Relaxed surfaces of Cs7O2I3 (Cmmm)

Miller indices refer to the conventional cell with roughly a = 6.1 Å, b = 30.1 Å, c = 5.9 Å. A slab's termination, or an adsorbate's site, needn't be the most stable one. Unless it was free, the lattice is the bulk crystal's, which may come from another functional.

A (010) slab (7 Cs, 3 I and 2 O atoms), relaxed in r2SCAN+rVV10:
12
Lattice="5.7493 0 0 0 5.8837 0 0 0 27.6841" pbc="T T F"
Cs 0 0 8.183
I 2.875 2.942 8.409
O 0 0 10.871
Cs 0 2.942 11.02
Cs 2.875 0 11.058
Cs 0 0 13.842
I 2.875 2.942 13.842
Cs 2.875 0 16.626
Cs 0 2.942 16.664
O 0 0 16.813
I 2.875 2.942 19.275
Cs 0 0 19.502
